Relaxed surfaces of CaHf4O9 (P-1)

Miller indices refer to the conventional cell with roughly a = 6.3 Å, b = 6.3 Å, c = 9.6 Å, alpha = 77.4°, beta = 109.1°, gamma = 80.4°. A slab's termination, or an adsorbate's site, needn't be the most stable one. Unless it was free, the lattice is the bulk crystal's, which may come from another functional.

A (120) slab (8 Ca, 32 Hf and 72 O atoms), relaxed in r2SCAN with the first 54 atoms held:
112
Lattice="9.4214 0 0 -3.9717 11.7547 0 0 0 26.0294" pbc="T T F"
O 5.382 0.742 10.604
O -2.601 8.201 10.589
O 0.617 9.17 10.619
O -1.837 11.132 10.592
O 8.558 1.895 10.659
O 3.079 3.37 10.988
O 3.667 6.382 11.034
Hf 7.451 0.308 11.182
O 5.934 4.272 11.231
Ca 2.86 8.624 11.443
Hf 7.992 3.759 11.518
Hf 2.111 5.11 11.504
Hf 5.651 6.46 11.489
Hf -0.653 7.679 11.453
Hf 0.125 10.987 11.504
Ca 1.362 1.595 11.564
Hf 4.875 2.54 11.554
O -1.712 5.948 11.776
Hf -3.23 9.912 11.825
O 0.554 3.838 11.973
O 1.143 6.849 12.02
O 5.085 8.325 12.348
O 3.605 1.05 12.389
O 6.823 2.019 12.418
O -1.16 9.478 12.403
O 2.088 10.843 12.415
O 5.128 11.7 12.475
O 4.709 3.091 13.611
O 7.927 4.06 13.641
O 2.432 5.165 13.555
O 5.473 6.022 13.615
O -0.701 7.387 13.626
O 2.475 8.54 13.681
O -3.004 10.015 14.01
O 1.556 1.272 14.057
Hf 1.369 6.953 14.205
O -0.148 10.917 14.254
Hf 0 0 14.526
Hf 3.54 1.35 14.511
Hf 6.658 2.57 14.475
Ca 0.749 3.515 14.465
Hf -1.986 5.877 14.526
Hf 1.91 10.404 14.541
Ca 4.701 8.24 14.587
Hf -1.208 9.185 14.576
O 5.598 0.838 14.798
Hf 4.081 4.802 14.847
O 8.454 1.739 15.042
O 3.893 10.483 14.995
O 2.974 3.215 15.37
O 6.151 4.368 15.426
O -0.023 5.733 15.437
O -2.477 7.695 15.411
O 0.741 8.664 15.441
O -1.924 5.88 7.516
O 1.058 7.105 7.502
O 6.652 2.537 7.611
O 0.989 3.73 7.57
O 3.506 1.456 7.697
O 4.159 4.597 7.856
O -3.532 11.355 7.915
O 5.211 8.423 7.953
O -1.381 9.308 8.085
Hf 0.081 5.449 8.208
Ca -0.519 2.001 8.386
Hf 5.416 1.138 8.47
Hf 6.127 4.329 8.539
Ca 3.469 6.704 8.47
Hf -2.472 7.606 8.524
Hf 4.354 10.15 8.548
Hf -1.637 11.618 8.542
Hf 0.596 8.818 8.574
O 0.45 10.987 8.587
Hf 2.717 3.322 8.66
O 2.658 8.999 8.769
O 7.247 0.14 8.941
O 1.647 1.663 9.316
O 4.945 2.817 9.449
O -1.284 4.234 9.45
O 5.736 6.182 9.418
O 1.739 5.175 9.482
O -0.486 7.141 9.466
O 4.558 10.235 10.511
O 3.003 6.629 15.518
O -3.6 11.689 16.547
O 3.395 0.876 16.58
O 6.587 2.293 16.581
O -1.375 9.724 16.564
O 1.825 10.682 16.611
O 0.464 3.447 16.713
O 4.285 4.969 17.088
O 4.902 7.866 17.261
Hf 8.816 1.788 17.369
O 7.111 5.877 17.443
Hf 5.405 0.781 17.49
Hf -0.224 5.247 17.487
Hf 3.207 6.714 17.481
Hf -2.456 8.047 17.455
Hf 0.611 9.258 17.506
Ca 2.63 3.109 17.644
Hf 6.116 3.971 17.559
Ca 4.091 10.16 17.56
Hf -1.942 11.416 17.822
O -0.48 7.556 17.944
O 1.671 5.51 18.115
O 2.35 8.441 18.077
O 7.373 0.512 18.174
O 8.026 3.654 18.332
O 4.88 2.573 18.419
O 1.122 1.38 18.459
O -2.919 9.76 18.528
O 0.063 10.985 18.514

A (1-11) slab (8 Ca, 32 Hf and 72 O atoms), relaxed in r2SCAN with the first 50 atoms held:
112
Lattice="9.7863 0 0 4.0788 11.6475 0 0 0 25.8307" pbc="T T F"
O 7.169 8.739 10.573
O 4.269 6.548 10.73
O 8.007 4.754 10.838
O 3.612 9.863 10.788
O 10.898 3.761 10.946
O 8.539 1.644 11
Hf 5.737 10.164 11.241
Hf 0.898 1.776 11.348
Hf 6.825 3.038 11.26
Ca 3.521 4.345 11.4
Hf 9.858 5.472 11.447
Hf 11.897 11.296 11.447
Ca 6.408 6.598 11.495
Hf 9.032 9.168 11.546
Hf 3.105 7.906 11.635
Hf 4.193 0.779 11.653
O 8.818 7.183 11.948
O 11.177 9.3 11.894
O 6.318 1.081 12.106
O 11.71 6.189 12.057
O 5.661 4.395 12.165
O 2.761 2.205 12.321
O 5.071 8.571 12.361
O 7.457 10.551 12.448
O 4.71 11.554 12.355
O 7.402 3.129 13.383
O 10.149 2.126 13.476
O 9.788 5.108 13.47
O 12.098 11.475 13.51
O 4.462 0.951 13.724
O 9.198 9.284 13.666
O 3.149 7.49 13.774
O 3.681 4.38 13.936
O 6.041 6.496 13.883
Hf 6.587 1.253 14.178
Hf 11.754 5.774 14.196
Hf 5.827 4.511 14.285
Ca 8.45 7.081 14.336
Hf 2.961 2.384 14.384
Hf 5.001 8.208 14.384
Ca 11.337 9.334 14.431
Hf 0.096 0.256 14.483
Hf 9.122 3.515 14.589
Hf 8.034 10.641 14.571
O 2.241 0.388 14.831
O 3.961 9.919 14.884
O 1.46 3.816 15.043
O 6.852 8.925 14.993
O 10.59 7.131 15.101
O 7.69 4.941 15.257
O 2.18 6.131 7.635
O 8.603 7.11 7.631
O 11.163 9.4 7.592
O 4.181 11.422 7.587
O 4.286 8.209 7.689
O 9.044 3.858 7.772
O 5.908 0.999 7.911
O 3.108 1.841 7.88
O 7.852 10.42 7.966
Hf 10.614 7.471 8.224
Hf 1.927 0.269 8.407
Ca 8.406 1.66 8.406
Ca 1.459 3.904 8.438
Hf 4.844 2.633 8.54
Hf 9.88 10.737 8.525
Hf 7.382 8.499 8.616
Hf 3.45 9.8 8.568
Hf 8.059 5.204 8.733
Hf 3.933 6.543 8.686
O 3.939 4.443 8.788
O 6.359 6.584 8.883
O 6.733 3.434 9.125
O 5.547 9.972 9.174
O 0.77 1.694 9.262
O 9.382 8.745 9.447
O 11.751 11.199 9.389
O 9.917 5.903 9.46
O 12.213 7.832 9.588
O 2.502 0.368 10.456
O 4.801 2.362 10.494
O 9.357 11.036 10.551
O 5.502 2.643 15.28
O 10.058 11.318 15.336
O 8.278 1.664 15.375
O 2.646 5.847 16.243
O 3.108 2.481 16.442
O 5.477 4.935 16.383
O 4.942 7.776 16.371
O 0.223 0.338 16.569
O 9.312 3.707 16.657
O 8.126 10.245 16.706
O 8.5 7.096 16.948
O 10.92 9.237 17.043
Hf 10.926 7.136 17.144
Hf 6.8 8.476 17.098
Hf 7.477 5.18 17.214
Hf 4.979 2.942 17.306
Hf 1.623 3.88 17.263
Hf 10.015 11.046 17.291
Ca 2.374 0.372 17.425
Hf 8.853 1.763 17.423
Ca 3.613 9.776 17.393
Hf 4.245 6.209 17.606
O 4.872 1.033 17.92
O 7.007 3.26 17.865
O 7.672 0.191 17.951
O 10.573 5.471 18.142
O 5.815 9.822 18.058
O 0.891 2.257 18.243
O 3.696 4.28 18.239
O 6.256 6.569 18.2
O 2.893 7.549 18.196
